Relaxed surfaces of Sr4Pt (Cmce)

Miller indices refer to the conventional cell with roughly a = 8.6 Å, b = 15.0 Å, c = 7.1 Å. A slab's termination, or an adsorbate's site, needn't be the most stable one. Unless it was free, the lattice is the bulk crystal's, which may come from another functional.

A (111) slab (6 Pt and 24 Sr atoms), relaxed in r2SCAN+rVV10:
30
Lattice="8.6174 0 0 4.1955 10.2368 0 0 0 29.9405" pbc="T T F"
Sr 4.15 9.705 7.798
Sr 8.563 9.774 7.916
Sr 6.585 2.771 9.438
Sr 2.145 3.018 9.434
Pt 10.723 10.027 9.821
Pt 8.603 4.897 9.96
Sr 6.448 6.852 10.215
Sr 10.648 7.053 10.299
Sr 0.08 0.04 11.826
Sr 4.452 0.126 11.996
Sr 8.603 4.329 12.834
Sr 4.362 4.404 12.978
Sr 6.558 7.641 14.558
Sr 10.782 7.817 14.623
Pt 6.52 4.667 14.97
Pt 8.617 9.785 14.97
Sr 2.257 1.517 15.317
Sr 6.482 1.694 15.383
Sr 8.678 4.93 16.963
Sr 4.437 5.005 17.106
Sr 8.588 9.208 17.944
Sr 4.342 9.294 18.114
Sr 2.392 2.282 19.642
Sr 6.591 2.482 19.725
Pt 4.436 4.437 19.98
Pt 6.512 9.544 20.119
Sr 10.894 6.317 20.507
Sr 6.454 6.563 20.503
Sr 8.672 9.797 22.025
Sr 4.467 9.866 22.143

A (010) slab (4 Pt and 16 Sr atoms), relaxed in r2SCAN+rVV10:
20
Lattice="7.0771 0 0 0 8.5034 0 0 0 27.8364" pbc="T T F"
Sr 1.646 0 7.778
Sr 1.893 4.252 7.778
Sr 5.308 2.126 9.018
Sr 5.308 6.378 9.018
Pt 7.067 0 10.164
Pt 3.548 4.252 10.164
Sr 1.769 2.126 11.34
Sr 1.769 6.378 11.34
Sr 5.459 0 12.657
Sr 5.157 4.252 12.657
Sr 1.92 0 15.18
Sr 1.618 4.252 15.18
Sr 5.308 2.126 16.496
Sr 5.308 6.378 16.496
Pt 3.529 0 17.673
Pt 0.01 4.252 17.673
Sr 1.769 2.126 18.818
Sr 1.769 6.378 18.818
Sr 5.185 0 20.059
Sr 5.431 4.252 20.059

A (311) slab (8 Pt and 32 Sr atoms), relaxed in r2SCAN+rVV10:
40
Lattice="11.151 0 0 -5.5851 15.6084 0 0 0 25.3612" pbc="T T F"
Sr 0.593 0.54 7.837
Sr 2.998 8.292 7.826
Sr 2.673 3.983 8.609
Sr 5.433 11.908 8.662
Pt 3.202 1.121 8.946
Sr -1.718 13.898 8.946
Pt 0.505 8.975 8.974
Sr 6.561 5.959 9.099
Sr -2.222 9.521 9.708
Sr 5.99 1.808 9.817
Sr 1.574 11.291 10.343
Sr 9.831 3.552 10.389
Sr 3.675 14.804 11.136
Sr 0.932 7.169 11.202
Pt 7.112 4.157 11.325
Pt 4.331 11.947 11.357
Sr 4.949 9.064 11.59
Sr 2.1 1.122 11.66
Sr 4.422 4.758 12.392
Sr -4.071 12.598 12.423
Sr 8.212 6.491 12.938
Sr -0.28 14.331 12.97
Sr 7.627 2.359 13.702
Sr -0.807 10.025 13.771
Pt -0.19 7.142 14.005
Pt -2.97 14.932 14.037
Sr 0.466 4.285 14.225
Sr 3.209 11.919 14.159
Sr 2.568 7.798 15.019
Sr 5.461 15.537 14.973
Sr 3.736 1.672 15.545
Sr 6.363 9.568 15.653
Sr -2.419 13.13 16.262
Pt 6.525 2.359 16.415
Sr 5.859 5.191 16.415
Pt 3.637 10.114 16.387
Sr -1.291 7.181 16.699
Sr 1.468 15.106 16.752
Sr 9.134 2.94 17.525
Sr 1.143 10.797 17.536

A (131) slab (6 Pt and 24 Sr atoms), relaxed in r2SCAN+rVV10:
30
Lattice="11.0632 0 0 1.2593 11.0797 0 0 0 28.0738" pbc="T T F"
Sr 2.054 5.473 7.73
Sr 5.473 3.541 9.503
Sr 9.26 5.417 9.48
Sr 11.623 8.941 9.481
Pt 0.987 6.159 10.296
Pt 6.532 6.063 10.452
Sr 7.365 8.805 11.088
Sr 1.441 3.329 11.308
Sr 3.756 6.847 11.27
Sr 8.6 1.373 11.428
Sr 10.95 6.951 12.959
Sr 7.089 4.957 13.111
Sr 2.303 10.584 13.111
Sr 4.766 1.363 13.191
Pt 2.009 2.13 14.037
Pt 7.54 2.13 14.037
Sr 10.314 2.897 14.882
Sr 2.973 4.755 14.962
Sr 9.25 10.381 14.963
Sr 5.389 8.388 15.115
Sr 6.48 2.887 16.646
Sr 2.577 0.93 16.766
Sr 1.52 8.492 16.803
Sr 8.975 6.534 16.986
Pt 9.808 9.276 17.622
Pt 4.289 9.18 17.777
Sr 9.607 0.718 18.571
Sr 4.716 6.398 18.593
Sr 7.08 9.922 18.594
Sr 3.222 9.866 20.344

A (121) slab (10 Pt and 40 Sr atoms), relaxed in r2SCAN+rVV10:
50
Lattice="11.0632 0 0 -2.0086 18.5227 0 0 0 29.1112" pbc="T T F"
Sr 2.028 7.702 7.715
Sr 0.469 11.416 8.755
Sr 9.233 7.994 9.463
Sr 5.446 6.161 9.847
Sr -1.213 15.329 9.95
Pt 0.964 8.883 10.099
Pt 6.493 8.829 10.242
Sr 7.377 11.625 10.426
Sr 10.417 0.683 10.905
Sr 3.732 9.789 10.886
Sr 1.435 6.331 11.646
Sr 6.017 15.743 11.617
Sr 2.338 13.878 11.934
Sr 8.597 4.461 12.159
Pt 8.798 16.671 12.286
Pt 3.317 16.576 12.528
Sr 6.138 0.851 12.574
Sr -0.104 10.229 12.554
Sr 7.072 8.311 13.072
Sr 0.52 17.463 13.12
Sr 9.205 14.038 13.768
Sr 4.769 4.816 13.9
Sr 1.04 2.985 14.182
Sr 5.383 12.089 14.37
Pt 2.009 5.743 14.556
Pt 7.54 5.743 14.556
Sr 7.689 17.919 14.742
Sr 2.977 8.501 14.929
Sr 10.311 6.67 15.211
Sr 3.867 15.97 15.343
Sr 8.009 3.175 16.039
Sr 1.489 12.545 15.991
Sr 8.942 10.634 16.538
Sr 4.121 1.256 16.557
Pt -1.308 13.433 16.583
Pt 4.274 13.337 16.825
Sr 6.484 7.025 16.952
Sr -0.329 16.13 17.177
Sr 2.583 5.154 17.465
Sr 7.055 14.265 17.494
Sr 0.285 1.696 18.225
Sr 4.663 10.803 18.206
Sr 5.695 18.384 18.686
Pt 8.588 2.657 18.869
Pt 3.053 2.602 19.012
Sr 3.222 14.679 19.161
Sr 9.635 5.324 19.264
Sr 5.848 3.491 19.648
Sr 3.548 0.069 20.356
Sr 1.989 3.784 21.396

A (121) slab (16 Pt and 64 Sr atoms), relaxed in r2SCAN+rVV10:
80
Lattice="11.0632 0 0 -2.0086 18.5227 0 0 0 35.7149" pbc="T T F"
Sr 2.029 7.617 7.749
Sr 0.467 11.349 8.769
Sr 9.247 7.917 9.51
Sr 5.461 6.082 9.911
Sr -1.232 15.316 9.905
Pt 0.978 8.823 10.124
Pt 6.508 8.766 10.271
Sr 7.423 11.56 10.477
Sr 10.407 0.684 10.875
Sr 3.748 9.737 10.888
Sr 6.009 15.733 11.563
Sr 1.461 6.278 11.682
Sr 2.3 13.872 11.873
Pt 8.787 16.665 12.247
Sr 8.608 4.424 12.266
Pt 3.286 16.584 12.387
Sr 6.135 0.849 12.552
Sr -0.052 10.167 12.58
Sr 0.51 17.484 13.039
Sr 7.053 8.247 13.102
Sr 9.239 14.065 13.76
Sr 4.778 4.766 13.969
Sr 1.049 2.937 14.225
Sr 5.323 12.136 14.276
Pt 2.001 5.703 14.578
Pt 7.537 5.714 14.659
Sr 7.683 17.936 14.692
Sr 3.037 8.441 14.993
Sr 3.806 15.986 15.211
Sr 10.311 6.651 15.294
Sr 1.5 12.494 15.996
Sr 8.021 3.145 16.139
Sr 8.783 10.687 16.279
Sr 4.109 1.215 16.576
Pt -1.277 13.432 16.667
Pt 4.267 13.425 16.719
Sr 6.5 7.017 17.073
Sr -0.305 16.177 17.121
Sr 7.032 14.378 17.402
Sr 2.533 5.076 17.486
Sr 4.753 10.878 18.229
Sr 0.253 1.577 18.313
Sr 0.785 8.938 18.641
Sr 5.581 18.3 18.594
Pt 3.018 2.53 18.995
Pt 8.563 2.522 19.047
Sr 3.177 14.739 19.139
Sr 9.566 5.267 19.435
Sr -0.736 12.809 19.576
Sr 5.786 3.46 19.719
Sr 8.037 9.303 20.421
Sr 1.471 18.491 20.504
Sr 4.248 7.513 20.722
Sr 8.657 16.541 21.023
Pt -0.251 10.24 21.056
Pt 5.284 10.252 21.137
Sr 1.962 3.818 21.439
Sr 6.236 13.017 21.489
Sr 2.507 11.188 21.746
Sr 9.11 1.889 21.955
Sr 0.233 7.707 22.613
Sr 4.766 16.993 22.676
Sr 7.337 5.787 23.135
Sr 1.15 15.106 23.163
Pt 1.991 17.893 23.327
Sr 9.741 11.531 23.448
Pt 7.552 17.812 23.468
Sr 4.985 2.082 23.842
Sr 5.824 9.676 24.033
Sr 1.276 0.221 24.152
Sr 3.537 6.217 24.827
Sr 7.941 15.27 24.84
Sr -0.138 4.394 25.238
Pt 0.777 7.189 25.444
Pt 6.307 7.132 25.591
Sr 8.517 0.638 25.81
Sr 1.824 9.872 25.804
Sr 9.102 8.037 26.205
Sr 6.819 4.605 26.946
Sr 5.256 8.338 27.966

A (150) slab (8 Pt and 32 Sr atoms), relaxed in r2SCAN+rVV10 with the first 20 atoms held:
40
Lattice="7.0771 0 0 0 22.5412 0 0 0 29.9563" pbc="T T F"
Sr 5.149 20.745 12.36
Sr 5.308 9.439 12.459
Pt 3.539 7.044 12.857
Sr 1.769 4.65 13.256
Sr 1.928 15.885 13.355
Sr 5.466 2.213 13.774
Sr 5.308 13.449 13.872
Pt 0 11.054 14.271
Sr 1.769 8.659 14.67
Sr 1.611 19.895 14.769
Sr 5.149 6.223 15.187
Sr 5.308 17.459 15.286
Pt 3.539 15.064 15.685
Sr 1.769 12.669 16.084
Sr 1.928 1.364 16.183
Sr 5.466 10.233 16.601
Sr 5.308 21.468 16.7
Pt 0 19.074 17.099
Sr 1.769 16.679 17.498
Sr 1.611 5.373 17.597
Sr 1.819 22.227 7.77
Sr 5.21 19.892 8.306
Sr 1.635 3.776 9.162
Sr 5.294 1.364 9.618
Pt 3.517 21.5 10.007
Sr 1.885 7.818 10.592
Sr 1.76 19.203 10.556
Sr 5.292 5.398 11.057
Pt 7.057 3.013 11.413
Sr 1.76 0.626 11.831
Sr 1.654 11.841 12.005
Sr 5.073 2.996 17.537
Sr 5.197 14.317 17.961
Pt 3.682 0.554 18.518
Pt 0.551 2.896 18.833
Sr 1.982 20.662 18.845
Sr 5.531 18.425 19.439
Sr 6.154 0.54 20.171
Sr 2.653 2.301 20.681
Sr 6.297 4.697 20.749

A (150) slab (12 Pt and 48 Sr atoms), relaxed in r2SCAN+rVV10 with the first 20 atoms held:
60
Lattice="7.0771 0 0 0 22.5412 0 0 0 35.6115" pbc="T T F"
Sr 5.149 6.223 15.187
Sr 5.308 17.459 15.286
Pt 3.539 15.064 15.685
Sr 1.769 12.669 16.084
Sr 1.928 1.364 16.183
Sr 5.466 10.233 16.601
Sr 5.308 21.468 16.7
Pt 0 19.074 17.099
Sr 1.769 16.679 17.498
Sr 1.611 5.373 17.597
Sr 5.149 14.242 18.015
Sr 5.308 2.937 18.114
Pt 3.539 0.542 18.513
Sr 1.769 20.689 18.911
Sr 1.928 9.383 19.01
Sr 5.466 18.252 19.429
Sr 5.308 6.947 19.528
Pt 0 4.552 19.926
Sr 1.769 2.157 20.325
Sr 1.611 13.393 20.424
Sr 1.834 22.148 7.778
Sr 5.208 19.806 8.304
Sr 1.632 3.722 9.155
Sr 5.302 1.28 9.628
Pt 3.525 21.418 10.02
Sr 1.881 7.798 10.584
Sr 1.76 19.131 10.557
Sr 5.292 5.356 11.049
Pt 7.053 2.959 11.406
Sr 1.764 0.566 11.832
Sr 1.646 11.866 12.002
Sr 5.159 20.589 12.36
Sr 5.303 9.414 12.466
Pt 3.54 7.015 12.828
Sr 1.753 4.608 13.227
Sr 1.906 15.934 13.43
Sr 5.454 2.141 13.761
Sr 5.307 13.455 13.879
Pt 7.067 11.058 14.245
Sr 1.77 8.653 14.645
Sr 1.635 19.942 14.813
Sr 5.169 22.298 20.783
Sr 5.343 10.973 21.021
Pt 3.548 8.568 21.364
Sr 1.791 6.164 21.724
Sr 5.496 3.671 22.249
Sr 5.253 14.943 22.247
Sr 1.487 17.534 22.338
Pt 0.079 12.643 22.824
Sr 1.82 10.219 23.166
Sr 4.867 19.122 23.236
Sr 1.455 21.547 23.495
Sr 5.218 7.791 23.611
Pt 3.632 16.574 24.165
Sr 2.005 14.149 24.619
Pt 0.259 19.115 24.715
Sr 5.566 11.94 25.117
Sr 6.019 16.572 25.852
Sr 2.492 18.308 26.33
Sr 6.016 20.807 26.644

A (133) slab (10 Pt and 40 Sr atoms), relaxed in r2SCAN+rVV10:
50
Lattice="14.7944 0 0 7.1993 14.7354 0 0 0 28.5483" pbc="T T F"
Sr 9.841 4.289 7.767
Sr 13.532 2.445 8.654
Sr 9.976 0.589 9.729
Sr 2.582 0.561 9.759
Sr 8.594 8.006 9.837
Pt 11.148 3.253 10.107
Pt 7.375 10.537 10.261
Sr 20.925 13.151 10.47
Sr 12.372 5.928 10.724
Sr 13.425 13.366 10.672
Sr 16.143 4.331 11.727
Sr 9.741 11.493 11.671
Sr 8.774 4.054 11.781
Sr 17.204 11.482 11.874
Pt 11.037 14.179 12.108
Pt 14.704 6.768 12.369
Sr 12.473 2.162 12.57
Sr 13.498 9.412 12.612
Sr 5.09 2.105 12.707
Sr 6.115 9.583 12.713
Sr 1.424 0.306 13.71
Sr 17.136 7.729 13.826
Sr 8.755 0.389 13.901
Sr 9.874 7.704 13.962
Pt 7.463 3.019 14.274
Pt 18.46 10.387 14.274
Sr 6.171 5.649 14.648
Sr 12.252 13.07 14.587
Sr 19.784 13.045 14.722
Sr 13.503 5.733 14.839
Sr 9.836 3.933 15.841
Sr 16.011 11.191 15.836
Sr 8.628 11.362 15.936
Sr 2.454 3.876 15.978
Pt 7.422 14.006 16.179
Pt 11.088 6.595 16.44
Sr 4.922 9.292 16.674
Sr 13.578 1.707 16.821
Sr 6.152 1.985 16.768
Sr 12.385 9.281 16.877
Sr 2.554 0.111 17.825
Sr 8.7 7.408 17.877
Sr 15.995 7.623 18.078
Pt 14.751 10.237 18.288
Pt 3.779 2.786 18.441
Sr 13.532 12.767 18.711
Sr 4.95 5.449 18.819
Sr 12.345 5.478 18.789
Sr 16.188 3.593 19.895
Sr 5.085 1.75 20.781

A (261) slab (10 Pt and 40 Sr atoms), relaxed in r2SCAN+rVV10 with the first 21 atoms held:
50
Lattice="14.7944 0 0 7.3313 14.7954 0 0 0 28.7486" pbc="T T F"
Pt 11.261 13.79 12.36
Sr 12.512 7.94 12.806
Sr 1.503 0.668 12.938
Sr 8.847 0.846 12.898
Sr 5.168 8.066 12.938
Pt 7.595 9.778 13.39
Sr 6.356 4.092 13.842
Sr 10.022 11.489 13.842
Sr 13.807 3.914 13.882
Sr 17.472 11.615 13.975
Pt 3.929 5.765 14.42
Sr 12.512 14.711 14.866
Sr 12.631 0.041 14.999
Sr 16.297 7.438 14.999
Sr 8.847 7.616 14.959
Pt 15.058 1.753 15.451
Sr 2.691 3.464 15.903
Sr 13.807 10.684 15.943
Sr 6.356 10.862 15.903
Sr 10.141 3.59 16.035
Pt 18.724 12.536 16.481
Sr 10.054 6.146 7.799
Sr 13.923 13.194 7.828
Sr 8.938 2.019 8.93
Sr 12.639 9.299 8.854
Pt 14.988 11.06 9.424
Sr 6.332 5.223 9.802
Sr 13.589 5.259 9.812
Sr 17.369 12.666 9.838
Sr 10.124 12.793 9.876
Pt 11.291 7.015 10.248
Sr 16.315 8.794 10.731
Sr 5.202 1.272 10.873
Sr 8.873 8.723 10.866
Pt 7.578 3.026 11.293
Sr 9.957 4.79 11.788
Sr 13.71 12.1 11.846
Sr 6.35 11.957 11.899
Sr 2.673 4.798 11.961
Sr 5.115 6.653 16.941
Sr 8.852 14.249 16.85
Sr 12.211 7.489 16.97
Sr 16.408 14.254 17.013
Pt 12.706 4.691 17.167
Pt 14.976 8.519 17.374
Sr 17.403 10.169 17.882
Sr 13.781 2.221 18.038
Sr 15.209 5.883 18.582
Sr 19.898 13.237 19.021
Sr 11.214 4.744 19.675

A (261) slab (16 Pt and 64 Sr atoms), relaxed in r2SCAN+rVV10 with the first 21 atoms held:
80
Lattice="14.7944 0 0 7.3313 14.7954 0 0 0 34.9309" pbc="T T F"
Pt 15.058 1.753 15.451
Sr 2.691 3.464 15.903
Sr 13.807 10.684 15.943
Sr 6.356 10.862 15.903
Sr 10.141 3.59 16.035
Pt 18.724 12.536 16.481
Sr 5.181 6.686 16.927
Sr 8.847 14.387 17.019
Sr 12.631 6.811 17.06
Sr 16.297 14.209 17.06
Pt 15.058 8.523 17.512
Sr 6.475 2.659 18.004
Sr 13.819 2.837 17.963
Sr 17.485 10.235 17.963
Sr 10.141 10.36 18.096
Pt 11.393 4.511 18.542
Sr 19.976 13.456 18.988
Sr 8.966 6.184 19.121
Sr 16.31 6.362 19.08
Sr 12.631 13.582 19.121
Pt 7.727 0.498 19.572
Sr 10.088 6.192 7.79
Sr 13.952 13.235 7.808
Sr 12.688 9.32 8.822
Sr 8.957 2.067 8.886
Pt 15.018 11.102 9.411
Sr 13.616 5.228 9.794
Sr 6.355 5.265 9.81
Sr 17.397 12.717 9.824
Sr 10.128 12.83 9.849
Pt 11.353 7.036 10.231
Sr 16.391 8.837 10.676
Sr 5.233 1.308 10.839
Sr 8.937 8.75 10.87
Pt 7.62 3.055 11.269
Sr 9.993 4.831 11.778
Sr 13.724 12.147 11.819
Sr 6.337 11.935 11.889
Sr 2.66 4.832 11.984
Pt 11.262 13.846 12.317
Sr 12.654 7.943 12.742
Sr 8.962 0.893 12.83
Sr 1.492 0.705 12.905
Sr 5.214 8.069 12.96
Pt 7.633 9.789 13.379
Sr 6.364 4.09 13.824
Sr 10.033 11.537 13.822
Sr 13.76 3.912 13.923
Sr 17.443 11.574 13.989
Pt 3.948 5.768 14.432
Sr 12.537 14.749 14.831
Sr 8.916 7.621 14.924
Sr 12.633 0.036 15.004
Sr 16.314 7.445 14.993
Sr 10.19 2.146 19.998
Sr 13.83 9.605 20.024
Sr 2.792 2.377 20.177
Pt 11.383 11.247 20.641
Sr 6.453 9.551 20.725
Sr 12.696 5.54 20.958
Sr 16.178 13.05 21.008
Sr 8.976 13.035 21.063
Sr 5.378 5.442 21.227
Pt 7.874 7.056 21.744
Sr 6.417 1.475 22.092
Sr 13.943 1.749 22.092
Sr 10.2 8.89 22.12
Sr 17.658 9.245 22.382
Pt 4.024 3.184 22.756
Sr 9.122 4.791 23.1
Sr 19.602 13.129 23.14
Sr 16.604 5.052 23.247
Sr 12.514 12.158 23.15
Pt 7.561 14.181 23.343
Pt 5.388 10.306 23.578
Sr 2.644 0.886 24.127
Sr 6.563 7.758 24.291
Sr 7.923 11.598 24.697
Sr 5.299 3.884 25.237
Sr 18.811 10.378 26.102

A (241) slab (8 Pt and 32 Sr atoms), relaxed in r2SCAN+rVV10 with the first 15 atoms held:
40
Lattice="11.151 0 0 5.41 15.482 0 0 0 27.9895" pbc="T T F"
Sr 6.848 4.912 12.334
Sr 14.927 12.868 12.451
Pt 12.869 8.007 12.63
Sr 10.811 3.146 12.809
Sr 7.739 11.103 12.926
Sr 10.148 7.448 13.772
Sr 7.277 15.189 13.772
Pt 2.343 2.669 13.936
Sr 2.819 5.63 14.1
Sr 11.099 13.371 14.1
Sr 13.507 9.717 14.947
Sr 5.026 2.191 15.064
Pt 8.378 12.812 15.243
Sr 6.319 7.951 15.421
Sr 8.989 0.425 15.538
Sr 6.359 3.076 8.86
Sr 11.878 6.484 10.332
Sr 10.029 14.996 10.532
Sr 3.103 3.161 11.113
Sr 11.801 10.501 11.228
Pt 12.317 13.425 11.442
Sr 8.099 0.664 11.463
Sr 4.372 8.399 11.5
Pt 5.724 2.224 11.584
Sr 5.631 12.258 16.335
Sr 8.621 4.504 16.366
Pt 9.014 7.472 16.566
Sr 1.22 2.656 16.736
Sr 9.481 10.427 16.697
Sr 8.982 14.517 17.536
Sr 11.708 7.007 17.623
Pt 9.64 2.123 17.915
Sr 12.914 12.701 18.178
Sr 6.923 1.687 18.9
Sr 4.018 9.363 18.913
Pt 4.536 12.209 19.051
Sr 7.875 7.373 19.233
Sr 16.073 15.157 19.31
Sr 10.304 3.793 20.165
Sr 7.146 11.649 20.159

A (241) slab (12 Pt and 48 Sr atoms), relaxed in r2SCAN+rVV10 with the first 15 atoms held:
60
Lattice="11.151 0 0 5.41 15.482 0 0 0 33.2151" pbc="T T F"
Sr 13.507 9.717 14.947
Sr 5.026 2.191 15.064
Pt 8.378 12.812 15.243
Sr 6.319 7.951 15.421
Sr 8.989 0.425 15.538
Sr 8.527 4.512 16.385
Sr 5.656 12.253 16.385
Pt 9.002 7.473 16.549
Sr 1.197 2.694 16.713
Sr 9.478 10.435 16.713
Sr 9.016 14.521 17.56
Sr 11.685 6.995 17.677
Pt 9.627 2.135 17.855
Sr 12.979 12.756 18.034
Sr 4.497 5.23 18.151
Sr 6.437 2.939 8.976
Sr 11.849 6.425 10.34
Sr 10.235 14.807 10.602
Sr 3.17 3.019 11.23
Sr 11.876 10.525 11.157
Sr 8.367 0.545 11.485
Sr 4.391 8.234 11.489
Pt 12.56 13.348 11.643
Pt 5.838 2 11.679
Sr 6.856 4.683 12.476
Pt 12.817 8.04 12.556
Sr 15.164 12.522 12.552
Sr 7.934 11.142 12.89
Sr 10.777 3.364 13.053
Sr 10.105 7.544 13.783
Sr 7.243 15.237 13.766
Pt 2.287 2.734 14.007
Sr 2.747 5.703 14.179
Sr 11.189 13.387 14.223
Sr 6.896 1.586 18.976
Sr 4.034 9.323 18.996
Pt 4.516 12.282 19.187
Sr 7.867 7.501 19.344
Sr 16.118 15.242 19.329
Sr 10.25 3.902 20.149
Sr 7.225 11.839 20.256
Pt 5.137 6.937 20.455
Sr 3.028 1.996 20.712
Sr 11.128 9.997 20.846
Sr 2.402 6.378 21.581
Sr 10.825 14.094 21.591
Pt 5.764 1.585 21.791
Sr 6.214 4.546 21.931
Sr 14.557 12.249 21.977
Sr 5.762 8.649 22.741
Sr 8.478 1.157 22.825
Pt 11.82 11.722 23.173
Sr 9.675 6.807 23.453
Sr 11.949 3.489 24.144
Sr 9.087 11.338 24.156
Pt 12.465 6.338 24.296
Sr 4.652 1.484 24.474
Sr 12.848 9.285 24.582
Sr 3.932 5.769 25.398
Sr 12.515 13.405 25.402

A (061) slab (10 Pt and 40 Sr atoms), relaxed in r2SCAN+rVV10 with the first 29 atoms held:
50
Lattice="8.5034 0 0 4.2517 22.5157 0 0 0 30.661" pbc="T T F"
Sr 4.252 11.818 12.412
Sr 8.503 11.519 12.517
Sr 6.378 15.437 12.511
Sr 10.629 15.437 12.511
Pt 8.503 17.496 13.027
Sr 4.252 0.957 13.537
Sr 6.378 19.555 13.544
Sr 10.629 19.555 13.544
Sr 8.503 0.658 13.643
Pt 4.252 14.159 14.205
Sr 4.252 5.144 14.768
Sr 8.503 4.846 14.873
Sr 2.126 8.764 14.867
Sr 6.378 8.764 14.867
Pt 8.503 10.823 15.383
Sr 6.378 12.881 15.9
Sr 10.629 12.881 15.9
Sr 8.503 16.799 15.893
Sr 4.252 16.501 15.999
Pt 4.252 7.486 16.561
Sr 8.503 20.987 17.124
Sr 2.126 2.09 17.223
Sr 6.378 2.09 17.223
Sr 4.252 20.688 17.229
Pt 8.503 4.149 17.739
Sr 8.503 10.126 18.249
Sr 2.126 6.208 18.256
Sr 6.378 6.208 18.256
Sr 4.252 9.827 18.355
Sr 8.503 2.812 7.832
Sr 4.252 2.585 7.933
Pt 8.503 4.954 9.698
Sr 4.252 18.504 10.122
Sr 6.368 22.178 10.147
Sr 10.638 22.178 10.147
Sr 8.503 18.287 10.227
Pt 4.252 1.711 10.667
Sr 8.503 7.35 11.243
Sr 2.092 3.712 11.29
Sr 6.411 3.712 11.29
Pt 4.252 20.849 11.816
Pt 4.252 0.781 18.954
Sr 6.326 17.9 19.495
Sr 10.68 17.9 19.495
Pt 4.252 19.886 20.121
Sr 8.503 3.336 20.53
Sr 4.252 3.131 20.636
Sr 6.373 21.964 20.594
Sr 10.634 21.964 20.594
Sr 4.252 19.177 22.904

A (332) slab (12 Pt and 48 Sr atoms), relaxed in r2SCAN+rVV10 with the first 25 atoms held:
60
Lattice="8.6174 0 0 -0.2265 25.8766 0 0 0 29.4893" pbc="T T F"
Sr 6.469 13.632 12.709
Sr 6.549 9.435 12.819
Pt 0 11.613 12.788
Sr 2.069 13.791 12.757
Sr 2.149 9.595 12.868
Sr 4.247 17.256 13.698
Pt 6.52 6.596 13.8
Sr 0.029 17.356 13.831
Sr 4.166 21.712 13.769
Sr -0.051 21.813 13.902
Sr 2.273 3.597 14.732
Pt 4.422 1.578 14.811
Sr 6.491 3.757 14.78
Sr 2.127 25.277 14.842
Sr 6.344 25.437 14.89
Sr 0.051 7.221 15.721
Sr -0.029 11.677 15.791
Pt 2.098 22.438 15.823
Sr 4.451 7.321 15.854
Sr 4.371 11.778 15.925
Pt 0 17.42 16.834
Sr 6.469 19.439 16.755
Sr 2.069 19.598 16.803
Sr 6.549 15.242 16.865
Sr 2.149 15.402 16.913
Sr 8.567 0.081 7.78
Sr 4.372 0.155 7.872
Sr 6.581 3.651 8.747
Sr 2.159 3.838 8.736
Sr 6.53 7.823 8.735
Sr 2.052 7.915 8.831
Pt 0.018 5.84 8.867
Pt 6.521 0.795 9.699
Sr 4.132 15.781 9.804
Sr 0.003 11.638 9.865
Sr -0.08 16.043 9.927
Sr 2.021 23.63 10.704
Sr 2.168 19.469 10.795
Sr 6.326 19.695 10.754
Pt 4.177 21.663 10.844
Sr 6.226 23.844 10.75
Sr 0.065 1.417 11.628
Pt 2.117 16.62 11.736
Sr 4.447 1.525 11.776
Sr -0.007 5.846 11.79
Sr 4.385 5.919 11.882
Sr 4.247 23.128 17.697
Sr 4.359 1.624 17.754
Sr 0.035 23.198 17.76
Pt 6.514 12.411 17.873
Sr 0.095 1.667 18.216
Pt 4.472 7.376 18.774
Sr 2.291 9.315 18.847
Sr 6.485 9.561 18.817
Sr 2.471 5.158 18.93
Sr 6.599 5.399 18.987
Sr 0.039 13.021 19.72
Pt 2.45 2.387 19.795
Sr 4.462 13.08 19.807
Sr 4.638 2.548 21.553

A (010) slab with H added as an adsorbate (1 H, 4 Pt and 16 Sr atoms), relaxed in RPBE with the first 10 atoms held:
21
Lattice="7.0771 0 0 0 8.5034 0 0 0 27.8393" pbc="T T F"
Sr 1.658 0 6.359
Sr 1.88 4.252 6.359
Sr 5.308 2.126 7.593
Sr 5.308 6.378 7.593
Pt 7.068 0 8.803
Pt 3.548 4.252 8.803
Sr 1.769 2.126 10.041
Sr 1.769 6.378 10.041
Sr 5.44 0 11.358
Sr 5.175 4.252 11.358
Sr 1.903 8.449 13.962
Sr 1.637 4.207 14.051
Sr 5.279 2.131 15.338
Sr 5.352 6.368 15.26
Pt 3.507 8.452 16.496
Pt 7.06 4.25 16.599
Sr 1.68 2.025 17.717
Sr 1.883 6.271 17.882
Sr 5.295 4.237 19.026
Sr 5.105 8.27 18.986
H 3.904 6.204 19.568

A (010) slab with H added as an adsorbate (1 H, 4 Pt and 16 Sr atoms), relaxed in RPBE with the first 10 atoms held:
21
Lattice="7.0771 0 0 0 8.5034 0 0 0 27.8393" pbc="T T F"
Sr 1.658 0 6.359
Sr 1.88 4.252 6.359
Sr 5.308 2.126 7.593
Sr 5.308 6.378 7.593
Pt 7.068 0 8.803
Pt 3.548 4.252 8.803
Sr 1.769 2.126 10.041
Sr 1.769 6.378 10.041
Sr 5.44 0 11.358
Sr 5.175 4.252 11.358
Sr 1.616 4.258 14.004
Sr 1.923 8.497 14.004
Sr 5.308 2.126 15.274
Sr 5.308 6.378 15.325
Pt 3.558 0.013 16.569
Pt 7.058 4.238 16.569
Sr 1.769 2.126 17.687
Sr 1.769 6.378 17.725
Sr 5.228 0.086 19.087
Sr 5.388 4.165 19.087
H 5.308 2.126 20.267

A (010) slab with CO added as an adsorbate (1 C, 1 O, 4 Pt and 16 Sr atoms), relaxed in RPBE with the first 10 atoms held:
22
Lattice="7.0771 0 0 0 8.5034 0 0 0 27.8393" pbc="T T F"
Sr 1.658 0 6.359
Sr 1.88 4.252 6.359
Sr 5.308 2.126 7.593
Sr 5.308 6.378 7.593
Pt 7.068 0 8.803
Pt 3.548 4.252 8.803
Sr 1.769 2.126 10.041
Sr 1.769 6.378 10.041
Sr 5.44 0 11.358
Sr 5.175 4.252 11.358
Sr 1.974 0 13.964
Sr 1.652 4.252 14.116
Sr 5.388 2.11 15.246
Sr 5.388 6.393 15.246
Pt 3.675 0 16.489
Pt 7.069 4.252 16.746
Sr 1.815 2.005 17.759
Sr 1.815 6.499 17.759
C 0.54 4.252 18.785
Sr 5.332 0 18.945
Sr 5.06 4.252 18.98
O 1.8 4.252 19.08
